Relaxed surfaces of HgSe (P3121)

Miller indices refer to the conventional cell with roughly a = 4.3 Å, c = 9.8 Å. A slab's termination, or an adsorbate's site, needn't be the most stable one. Unless it was free, the lattice is the bulk crystal's, which may come from another functional.

A (10-10) slab (12 Hg and 12 Se atoms), relaxed in r2SCAN+rVV10:
24
Lattice="4.2985 0 0 0 9.7934 0 0 0 29.1371" pbc="T T F"
Se 1.068 5.039 6.978
Hg 2.787 3.505 7.94
Se 4.283 1.725 8.858
Hg 1.024 6.516 8.96
Hg 2.73 0.109 9.963
Se 3.204 4.924 10.826
Se 1.048 8.218 10.774
Hg 0.629 3.221 11.532
Se 2.192 1.618 12.687
Hg 3.02 6.562 12.719
Hg 0.629 0.014 13.834
Se 1.03 4.878 14.506
Se 3.179 8.18 14.631
Hg 2.778 3.251 15.303
Hg 0.871 6.496 16.418
Se 0.042 1.647 16.45
Hg 2.779 0.044 17.605
Se 1.054 8.134 18.311
Se 3.198 4.839 18.364
Hg 0.58 3.155 19.174
Hg 3.173 6.542 20.178
Se 2.133 1.54 20.279
Hg 0.638 9.553 21.197
Se 3.217 8.019 22.16

A (11-20) slab (15 Hg and 15 Se atoms), relaxed in r2SCAN+rVV10 with the first 12 atoms held:
30
Lattice="7.4453 0 0 0 9.7934 0 0 0 26.255" pbc="T T F"
Hg 4.855 0 11.18
Hg 2.591 6.529 11.18
Hg 0 3.264 11.369
Se 1.915 1.632 11.57
Se 5.531 4.897 11.57
Se 3.723 8.161 12.737
Hg 1.132 0 13.329
Hg 6.313 6.529 13.329
Hg 3.723 3.264 13.518
Se 5.637 1.632 13.72
Se 1.808 4.897 13.72
Se 0 8.161 14.886
Se 1.876 1.649 7.218
Se 5.569 4.88 7.218
Hg 0 3.264 7.348
Hg 0.955 0.135 8.964
Hg 6.491 6.394 8.964
Hg 3.723 3.264 9.187
Se 5.569 1.572 9.376
Se 1.876 4.957 9.376
Se 0 8.161 10.463
Hg 2.709 6.589 15.346
Hg 4.736 9.733 15.346
Hg 0 3.264 15.838
Se 1.87 1.632 15.998
Se 5.575 4.897 15.998
Se 3.723 8.161 17.009
Hg 6.49 6.615 17.558
Hg 0.955 9.707 17.558
Se 0 8.161 19.221

A (10-12) slab (15 Hg and 15 Se atoms), relaxed in r2SCAN+rVV10:
30
Lattice="4.2985 0 0 0 12.3021 0 0 0 26.8969" pbc="T T F"
Se 3.375 5.364 6.327
Hg 0.614 7.182 7.086
Se 2.202 9.068 7.469
Hg 0.727 11.071 7.718
Se 3.305 0.569 7.875
Hg 0.163 3.892 7.971
Se 1.188 2.984 10.04
Hg 3.155 0.621 10.381
Se 0.079 6.801 10.482
Hg 2.824 8.776 10.528
Hg 2.74 4.899 10.56
Se 1.089 10.551 10.942
Se 3.205 0.813 12.9
Hg 0.653 2.584 13.328
Se 2.206 4.59 13.448
Hg 0.91 10.741 13.448
Hg 0.653 6.595 13.568
Se 3.205 8.366 13.997
Se 1.089 10.93 15.955
Hg 2.74 4.28 16.337
Hg 2.824 0.403 16.369
Se 0.079 2.378 16.415
Hg 3.155 8.558 16.516
Se 1.188 6.196 16.857
Hg 0.163 5.287 18.926
Se 3.305 8.61 19.022
Hg 0.727 10.411 19.179
Se 2.202 0.111 19.428
Hg 0.614 1.998 19.811
Se 3.375 3.815 20.57

A (0001) slab (12 Hg and 12 Se atoms), relaxed in r2SCAN+rVV10:
24
Lattice="4.2985 0 0 0 7.4453 0 0 0 33.7267" pbc="T T F"
Hg 2.454 0.23 8.23
Se 1.152 2.326 8.284
Se 3.766 5.588 8.344
Hg 2.732 3.035 10.082
Hg 0.665 6.266 10.439
Se 0 3.701 11.935
Se 2.243 0.015 11.987
Hg 0.65 1.121 13.597
Hg 2.78 4.874 13.583
Se 3.198 1.913 15.231
Se 1.014 5.628 15.221
Hg 0.834 3.723 16.863
Hg 2.983 7.444 16.864
Se 1.049 1.81 18.496
Se 3.164 5.54 18.506
Hg 2.799 2.602 20.13
Hg 0.63 6.294 20.144
Se 0.094 3.708 21.74
Se 2.15 0.021 21.792
Hg 2.815 4.902 23.287
Hg 0.583 0.687 23.645
Se 3.301 1.396 25.443
Se 1.617 5.58 25.383
Hg 0.305 3.492 25.496
